Relaxed crystal structures

Zr2SiAsPo2 (P-4m2), relaxed in r2SCAN+rVV10:
{"group": "P-4m2", "cell": {"a": 3.777, "c": 10.37}, "sites": [["Zr", "2g", 0, 0.5, 0.1984], ["Si", "1a", 0, 0, 0], ["As", "1b", 0.5, 0.5, 0], ["Po", "2g", 0, 0.5, 0.657]]}

ZrSiTe (P4/nmm), relaxed in optB88-vdW:
{"group": "P4/nmm", "origin": 1, "cell": {"a": 3.709, "c": 9.862}, "sites": [["Zr", "2c", 0, 0.5, 0.2165], ["Si", "2a", 0, 0, 0], ["Te", "2c", 0, 0.5, 0.6467]]}

ZrSi (Cmcm), relaxed in r2SCAN+rVV10:
{"group": "Cmcm", "cell": {"a": 3.759, "b": 9.929, "c": 3.754}, "sites": [["Zr", "4c", 0, 0.1452, 0.25], ["Si", "4c", 0, 0.4221, 0.25]]}

Zr2GeSiTe2 (P-4m2), relaxed in r2SCAN+rVV10:
{"group": "P-4m2", "cell": {"a": 3.724, "c": 9.776}, "sites": [["Zr", "2g", 0, 0.5, 0.219], ["Si", "1a", 0, 0, 0], ["Ge", "1b", 0.5, 0.5, 0], ["Te", "2g", 0, 0.5, 0.647]]}

ZrBeSi (P-6m2), relaxed in r2SCAN+rVV10:
{"group": "P-6m2", "cell": {"a": 3.726, "c": 3.613}, "sites": [["Zr", "1a", 0, 0, 0], ["Be", "1d", "1/3", "2/3", 0.5], ["Si", "1f", "2/3", "1/3", 0.5]]}

ZrSi2 (Cmcm), relaxed in r2SCAN+rVV10:
{"group": "Cmcm", "cell": {"a": 3.679, "b": 14.834, "c": 3.662}, "sites": [["Zr", "4c", 0, 0.1058, 0.25], ["Si", "4c", 0, 0.7498, 0.25], ["Si", "4c", 0, 0.4481, 0.25]]}

Zr2Be2GeSi (P-6m2), relaxed in r2SCAN+rVV10:
{"group": "P-6m2", "cell": {"a": 3.75, "c": 7.273}, "sites": [["Zr", "2g", 0, 0, 0.2449], ["Be", "1c", "1/3", "2/3", 0], ["Be", "1d", "1/3", "2/3", 0.5], ["Si", "1e", "2/3", "1/3", 0], ["Ge", "1f", "2/3", "1/3", 0.5]]}

HfZrSi2 (Amm2), relaxed in r2SCAN+rVV10:
{"group": "Amm2", "cell": {"a": 3.736, "b": 3.722, "c": 9.854}, "sites": [["Zr", "2a", 0, 0, 0.145], ["Hf", "2b", 0.5, 0, 0.8537], ["Si", "2a", 0, 0, 0.4206], ["Si", "2b", 0.5, 0, 0.5773]]}
